Relaxed point defects in BaTe2O6 (Cmcm)

Each is one defect in a periodic cell, named by the atoms that it adds and removes. Nearby atoms may have rearranged, and its site needn't be the most stable one. Unless it was free, the lattice is the bulk crystal's, which may come from another functional.

P in place of one O atom (Ba8O47PTe16, charge +3), loosely relaxed in r2SCAN:
72
Lattice="2.7991 -6.435 7.3631 2.7991 -6.435 -7.3631 8.3972 6.435 0" pbc="T T T"
O 4.051 -5.035 -6.975
Te 5.552 -5.302 -5.522
Ba 8.304 -2.684 -5.456
O 11.234 -0.649 -5.499
O 5.532 -3.496 -5.25
O 7.066 -5.298 -4.118
O 9.952 1.384 -4.123
O 4.225 -5.252 -3.961
Te 11.169 0.002 -3.66
O 4.157 -1.204 -3.551
O 9.654 -1.201 -3.307
O 3.906 -7.875 -3.188
O 6.794 -1.33 -3.238
Ba 5.642 -3.738 -2.093
O 8.354 -5.943 -1.971
Te 2.813 -1.117 -1.957
O 5.258 0.731 -2.01
O 2.958 -2.918 -1.894
Ba 8.53 2.878 -1.931
Te 5.553 -7.546 -1.789
O 2.705 -5.728 -1.844
Ba 11.158 -3.668 -1.783
O 8.316 -2.927 -1.77
Te 8.4 -1.12 -1.793
O 5.475 -9.37 -1.662
O 9.723 -7.818 -0.393
O 1.345 -1.34 -0.391
O 9.899 -1.247 -0.377
O 7.054 -7.764 -0.324
O 4.129 -7.649 -0.259
Te 5.58 0.657 -0.159
Te 8.41 -6.427 -0.102
Te 2.808 -6.306 0.009
Te 0.017 -0.017 -0.015
O 7.069 1.749 0.082
O 4.214 1.864 0.242
O 7.021 -5.071 0.278
O 9.727 -5.095 0.255
O 12.65 -5.132 0.263
O 4.199 -4.96 0.333
O 4.37 -1.852 0.437
O 9.932 1.493 0.393
O 6.907 -1.764 0.58
P 5.599 -1.988 1.308
Ba 5.596 -9.245 1.703
Te 5.624 -5.395 1.739
O 8.538 -7.035 1.753
Te 11.263 -5.383 1.764
O 11.279 -3.552 1.768
O 11.176 -0.537 1.845
Te 8.376 1.123 1.857
O 5.605 -3.387 2.019
Ba 2.36 -2.757 2.005
Ba 8.81 -2.832 2.109
O 8.257 2.929 2.082
O 7.14 -4.993 3.092
O 6.794 1.123 3.137
O 4.128 -5.016 3.266
O 9.803 -5.134 3.379
O 9.794 1.321 3.397
Te 8.389 -6.398 3.552
Te 5.54 -0.296 3.552
Te 2.826 -6.36 3.683
O 4.258 -7.686 4
O 4.15 -1.547 4.043
O 6.93 -1.522 4.04
O 10.046 -1.346 4.072
O 8.515 -2.967 5.447
O 2.977 -5.778 5.512
Ba 5.473 -3.61 5.453
Te 8.399 -1.15 5.539
O 9.888 -1.352 7.035

P in place of one O atom (Ba8O47PTe16, atomic moments summing to 0.9 μB), loosely relaxed in r2SCAN:
72
Lattice="2.7991 -6.435 7.3631 2.7991 -6.435 -7.3631 8.3972 6.435 0" pbc="T T T"
O 5.261 -3.497 -5.829
Ba 8.461 -2.778 -5.616
Te 5.562 -5.247 -5.467
O 10.928 -0.735 -5.346
O 3.999 -5.044 -4.084
O 6.825 -4.905 -4.062
O 9.79 1.301 -3.877
Te 5.698 -0.132 -3.666
Te 8.429 -6.425 -3.623
Te 11.163 -0.012 -3.611
O 4.283 -7.625 -3.409
O 4.25 -1.315 -3.423
O 7.087 -7.972 -3.07
O 6.913 -1.49 -3.091
O 9.964 -1.412 -3.077
O 5.254 -9.518 -2.162
O 2.879 -2.984 -2.006
O 5.491 0.579 -1.856
Te 5.551 -7.571 -1.827
O 2.844 -5.766 -1.81
O 8.685 -5.692 -1.817
Ba 10.927 -3.735 -1.771
Te 2.8 -1.167 -1.811
Ba 5.632 -3.628 -1.75
Te 8.39 -1.077 -1.67
Ba 8.478 2.728 -1.711
O 8.417 -2.907 -1.555
P 6.008 -10.185 -0.855
O 3.95 -7.852 -0.539
O 9.88 -7.866 -0.471
O 6.452 -8.689 -0.354
O 4.275 -1.407 -0.38
O 1.43 -1.622 -0.268
O 6.897 -1.322 -0.238
O 7.103 5.038 -0.237
O 9.794 -1.216 -0.127
Te 8.453 -6.539 -0.009
Te 2.843 -6.405 0.027
Te 5.544 0.008 0.022
O 4.822 -10.617 0.057
Te 0.14 -0.228 0.085
O 4.259 -5.112 0.283
O 7.005 -4.883 0.348
O 4.21 1.357 0.322
O 6.858 1.357 0.315
O 10.011 1.428 0.397
O 9.683 -5.13 0.47
Te 5.738 -5.326 1.747
Ba 8.388 -2.784 1.749
O 8.402 2.96 1.732
O 3.113 -7.028 1.822
O 5.377 -0.614 1.827
Te 8.42 1.135 1.848
O 11.152 -3.503 1.922
O 8.934 -7.166 1.962
Te 11.136 -5.317 1.979
Ba 2.914 -2.894 2.023
O 5.597 -3.523 2.102
Ba 5.394 -9.178 2.279
O 7.38 -5.126 3.16
O 9.913 1.386 3.242
O 6.928 1.43 3.259
O 9.962 -5.267 3.531
O 4.177 -5.176 3.496
Te 2.804 -6.446 3.674
O 9.783 -1.277 3.718
O 7.021 -1.347 3.966
O 3.996 -7.874 4.17
Ba 6.108 -3.748 5.178
O 8.635 -2.931 5.377
Te 8.486 -1.1 5.426
O 10.928 0.401 5.504

P in place of one O atom (Ba8O47PTe16, charge +2, atomic moments summing to 0.8 μB), loosely relaxed in r2SCAN:
72
Lattice="2.7991 -6.435 7.3631 2.7991 -6.435 -7.3631 8.3972 6.435 0" pbc="T T T"
O 4.201 -5.167 -7.087
O 5.44 -3.381 -5.66
Te 5.577 -5.195 -5.564
Ba 8.365 -2.685 -5.56
O 11.214 -0.621 -5.556
O 4.051 -5.053 -4.094
O 9.654 -4.868 -4.075
O 9.851 1.294 -3.909
O 6.933 -4.555 -3.804
Te 2.824 -6.454 -3.679
Te 5.567 0.021 -3.59
Te 8.203 -5.893 -3.527
O 9.922 -1.364 -3.356
O 4.156 -7.796 -3.322
O 4.236 -1.329 -3.321
O 6.897 -1.342 -3.305
Ba 11.204 -3.626 -1.958
Ba 8.38 2.816 -1.965
O 2.703 -2.899 -1.903
Te 5.61 -7.621 -1.78
O 3.052 -5.79 -1.836
O 8.488 -2.938 -1.811
Te 2.766 -1.065 -1.833
Te 8.36 -1.117 -1.845
O 5.614 -9.424 -1.705
O 8.671 -5.666 -1.711
Ba 5.436 -3.521 -1.722
O 5.449 0.576 -1.747
O 7.182 -7.754 -0.41
O 1.155 -1.383 -0.444
O 6.938 -1.41 -0.398
O 10.075 -1.347 -0.425
O 9.787 -7.703 -0.253
O 4.35 -7.605 -0.275
O 4.12 -1.367 -0.313
Te 2.845 -6.36 -0.015
Te 13.969 -6.397 -0.022
Te 8.438 -6.402 0.1
Te 5.567 -0.05 0.142
O 7.016 1.4 0.186
O 9.83 1.353 0.235
O 7.039 -5.113 0.354
O 12.703 -5.049 0.414
O 4.27 1.503 0.405
O 9.742 -5.053 0.481
O 4.103 -4.988 0.466
Ba 2.421 -2.774 1.635
Ba 8.81 -2.756 1.62
O 5.707 -3.474 1.694
Te 8.33 1.145 1.655
O 11.172 -0.584 1.805
O 8.345 2.97 1.759
O 8.329 -7.017 1.911
Te 5.612 -5.459 1.912
Te 11.234 -5.379 1.94
Ba 5.566 -9.244 1.967
O 11.278 -3.547 1.997
P 5.582 -2.157 2.566
O 4.202 -5.056 3.321
O 6.876 -1.875 3.326
O 9.906 1.396 3.263
O 7.007 -5.068 3.351
O 9.696 -5.094 3.413
O 4.376 -2.242 3.485
Te 2.791 -6.368 3.657
O 4.106 -7.708 3.961
O 9.886 -1.314 4.038
O 2.697 -5.763 5.51
O 8.334 -2.938 5.509
Te 8.427 -1.131 5.517
Ba 5.65 -3.702 5.738
O 9.734 -1.241 6.982
